Relaxed structures from a DFT study of COH adsorbed on Si/Ti-terminated Ti5Si3(0001)

They can include metastable forms and reference structures, such as a clean host or a free molecule. Learned potentials proposed many of the starting structures, and made any amorphous part.

A slab (CHOSi36Ti54, net moment 2.1 μB), relaxed in rev-vdW-DF2 with the first 48 atoms held:
93
Lattice="12.894 0 0 -6.447 11.1665 0 0 0 22.5" pbc="T T F"
Si 6.447 0.807 6
Si 2.525 1.458 6
Si 10.369 1.458 6
Ti 0 1.858 6
Ti 4.838 2.793 6
Ti 8.056 2.793 6
Si 0 4.529 6
Si 3.922 5.18 6
Si 8.972 5.18 6
Ti 6.447 5.58 6
Ti -1.609 6.515 6
Ti 1.609 6.515 6
Si 6.447 8.251 6
Si -2.525 8.902 6
Si 2.525 8.902 6
Ti 0 9.303 6
Ti -4.838 10.237 6
Ti 4.838 10.237 6
Ti 4.298 0 7.276
Ti 8.596 0 7.276
Ti -2.149 3.722 7.276
Ti 2.149 3.722 7.276
Ti -4.298 7.444 7.276
Ti 4.298 7.444 7.276
Ti 1.609 0.929 8.552
Ti 11.285 0.929 8.552
Ti 6.447 1.864 8.552
Si 3.922 2.264 8.552
Si 8.972 2.264 8.552
Si 0 2.915 8.552
Ti 4.838 4.651 8.552
Ti 8.056 4.651 8.552
Ti 0 5.586 8.552
Si -2.525 5.987 8.552
Si 2.525 5.987 8.552
Si 6.447 6.637 8.552
Ti -1.609 8.373 8.552
Ti 1.609 8.373 8.552
Ti 6.447 9.308 8.552
Si -3.922 9.709 8.552
Si 3.922 9.709 8.552
Si 0 10.36 8.552
Ti 4.298 0 9.829
Ti 8.596 0 9.829
Ti -2.149 3.722 9.829
Ti 2.149 3.722 9.829
Ti -4.298 7.444 9.829
Ti 4.298 7.444 9.829
Ti -1.584 6.533 11.031
Ti 1.575 6.534 11.026
Ti -0.002 9.254 11.028
Si 6.45 0.745 11.141
Si 2.553 1.473 11.086
Si 10.35 1.472 11.078
Ti 0.004 1.83 11.084
Ti 4.869 2.805 11.079
Ti 8.027 2.803 11.082
Si -0.001 4.503 11.122
Si 3.88 5.206 11.128
Si 9.008 5.201 11.121
Ti 6.445 5.555 11.085
Si 6.449 8.234 11.068
Si -2.561 8.917 11.11
Si 2.556 8.916 11.109
Ti -4.87 10.262 11.083
Ti 4.867 10.256 11.083
Ti 8.662 0.013 12.544
Ti 2.131 3.689 12.539
Ti 10.759 3.681 12.536
Ti 4.367 7.48 12.537
Ti 8.545 7.478 12.533
Ti -2.192 11.151 12.549
Ti 1.621 0.953 13.47
Ti 11.28 0.953 13.47
Ti 6.449 1.896 13.483
Ti 4.875 4.623 13.467
Ti 8.037 4.636 13.476
Ti 0.002 5.772 13.477
Si -2.565 5.961 13.538
Si 2.593 5.965 13.519
Ti -1.606 8.311 13.549
Ti 6.448 9.278 13.472
Si 0.021 10.429 13.501
Ti 1.602 8.323 13.565
Si 3.95 2.274 13.685
Si 8.942 2.286 13.703
Si 0 2.901 13.698
Si 6.453 6.584 13.728
Si -3.983 9.735 13.706
Si 3.976 9.736 13.702
C 0.066 7.737 14.635
O -0.932 8 15.609
H -0.696 8.813 16.106

A slab (CHOSi36Ti54, net moment 2.5 μB), relaxed in rev-vdW-DF2 with the first 48 atoms held:
93
Lattice="12.894 0 0 -6.447 11.1665 0 0 0 22.5" pbc="T T F"
Si 6.447 0.807 6
Si 2.525 1.458 6
Si 10.369 1.458 6
Ti 0 1.858 6
Ti 4.838 2.793 6
Ti 8.056 2.793 6
Si 0 4.529 6
Si 3.922 5.18 6
Si 8.972 5.18 6
Ti 6.447 5.58 6
Ti -1.609 6.515 6
Ti 1.609 6.515 6
Si 6.447 8.251 6
Si -2.525 8.902 6
Si 2.525 8.902 6
Ti 0 9.303 6
Ti -4.838 10.237 6
Ti 4.838 10.237 6
Ti 4.298 0 7.276
Ti 8.596 0 7.276
Ti -2.149 3.722 7.276
Ti 2.149 3.722 7.276
Ti -4.298 7.444 7.276
Ti 4.298 7.444 7.276
Ti 1.609 0.929 8.552
Ti 11.285 0.929 8.552
Ti 6.447 1.864 8.552
Si 3.922 2.264 8.552
Si 8.972 2.264 8.552
Si 0 2.915 8.552
Ti 4.838 4.651 8.552
Ti 8.056 4.651 8.552
Ti 0 5.586 8.552
Si -2.525 5.987 8.552
Si 2.525 5.987 8.552
Si 6.447 6.637 8.552
Ti -1.609 8.373 8.552
Ti 1.609 8.373 8.552
Ti 6.447 9.308 8.552
Si -3.922 9.709 8.552
Si 3.922 9.709 8.552
Si 0 10.36 8.552
Ti 4.298 0 9.829
Ti 8.596 0 9.829
Ti -2.149 3.722 9.829
Ti 2.149 3.722 9.829
Ti -4.298 7.444 9.829
Ti 4.298 7.444 9.829
Ti 4.881 2.816 11.028
Ti 8.028 2.806 11.031
Ti 6.448 5.541 11.026
Si 6.452 0.769 11.109
Si 2.576 1.491 11.14
Si 10.332 1.479 11.121
Ti 0.006 1.827 11.083
Si -0.004 4.506 11.078
Si 3.893 5.2 11.111
Si 8.995 5.192 11.122
Ti -1.587 6.534 11.084
Ti 1.578 6.531 11.081
Si 6.445 8.202 11.129
Si -2.553 8.92 11.088
Si 2.538 8.912 11.068
Ti -0.005 9.263 11.084
Ti 4.861 10.249 11.085
Ti -4.863 10.258 11.076
Ti -2.12 3.754 12.537
Ti 2.103 3.771 12.545
Ti -4.26 7.444 12.539
Ti 4.234 7.488 12.538
Ti -2.112 11.139 12.548
Ti 2.144 11.105 12.533
Ti 1.581 0.914 13.482
Ti 11.307 0.921 13.476
Ti 6.498 1.898 13.549
Si 3.853 2.25 13.503
Si 9.013 2.242 13.538
Ti 7.892 4.56 13.476
Ti -0.018 5.571 13.469
Si 6.432 6.709 13.519
Ti -1.636 8.37 13.47
Ti 1.633 8.389 13.471
Ti 6.452 9.358 13.467
Ti 4.885 4.672 13.565
Si -0.004 2.878 13.705
Si -2.512 5.993 13.698
Si 2.475 6.019 13.699
Si -3.943 9.727 13.681
Si 3.965 9.741 13.729
Si 0.007 10.293 13.708
C 6.159 3.634 14.636
O 6.432 2.639 15.61
H 5.611 2.438 16.109

A slab (CHOSi36Ti54, net moment 2.7 μB), relaxed in rev-vdW-DF2 with the first 48 atoms held:
93
Lattice="12.894 0 0 -6.447 11.1665 0 0 0 22.5" pbc="T T F"
Si 6.447 0.807 6
Si 2.525 1.458 6
Si 10.369 1.458 6
Ti 0 1.858 6
Ti 4.838 2.793 6
Ti 8.056 2.793 6
Si 0 4.529 6
Si 3.922 5.18 6
Si 8.972 5.18 6
Ti 6.447 5.58 6
Ti -1.609 6.515 6
Ti 1.609 6.515 6
Si 6.447 8.251 6
Si -2.525 8.902 6
Si 2.525 8.902 6
Ti 0 9.303 6
Ti -4.838 10.237 6
Ti 4.838 10.237 6
Ti 4.298 0 7.276
Ti 8.596 0 7.276
Ti -2.149 3.722 7.276
Ti 2.149 3.722 7.276
Ti -4.298 7.444 7.276
Ti 4.298 7.444 7.276
Ti 1.609 0.929 8.552
Ti 11.285 0.929 8.552
Ti 6.447 1.864 8.552
Si 3.922 2.264 8.552
Si 8.972 2.264 8.552
Si 0 2.915 8.552
Ti 4.838 4.651 8.552
Ti 8.056 4.651 8.552
Ti 0 5.586 8.552
Si -2.525 5.987 8.552
Si 2.525 5.987 8.552
Si 6.447 6.637 8.552
Ti -1.609 8.373 8.552
Ti 1.609 8.373 8.552
Ti 6.447 9.308 8.552
Si -3.922 9.709 8.552
Si 3.922 9.709 8.552
Si 0 10.36 8.552
Ti 4.298 0 9.829
Ti 8.596 0 9.829
Ti -2.149 3.722 9.829
Ti 2.149 3.722 9.829
Ti -4.298 7.444 9.829
Ti 4.298 7.444 9.829
Ti 0.002 1.835 11.035
Ti -4.874 10.263 11.027
Ti 4.874 10.262 11.027
Si 6.446 0.779 11.078
Si 2.556 1.481 11.117
Si 10.344 1.475 11.123
Ti 4.875 2.811 11.078
Ti 8.027 2.805 11.082
Si -0.001 4.493 11.114
Si 3.904 5.187 11.068
Si 8.991 5.188 11.075
Ti 6.447 5.546 11.082
Ti -1.586 6.536 11.084
Ti 1.589 6.53 11.085
Si 6.446 8.219 11.126
Si -2.578 8.929 11.142
Si 2.571 8.927 11.131
Ti -0.004 9.271 11.081
Ti 4.328 0.039 12.541
Ti 8.557 0.031 12.535
Ti 10.702 3.741 12.537
Ti 2.197 3.751 12.532
Ti 4.291 7.362 12.537
Ti 8.583 7.371 12.545
Ti 11.402 0.842 13.489
Ti 1.54 0.912 13.544
Ti 6.454 1.841 13.469
Si -0.003 2.958 13.546
Ti 4.817 4.659 13.467
Ti 8.079 4.65 13.471
Ti -0.002 5.606 13.474
Ti 1.563 8.349 13.467
Ti -1.586 8.357 13.49
Si -3.857 9.651 13.495
Si 3.859 9.657 13.5
Ti 6.411 9.367 13.573
Si 3.965 2.295 13.69
Si 8.952 2.276 13.689
Si -2.486 6.002 13.716
Si 2.477 6.003 13.732
Si 6.443 6.584 13.698
Si -0.005 10.323 13.704
C -6.336 11.047 14.626
O 0.945 0.491 15.614
H 0.524 1.319 15.935
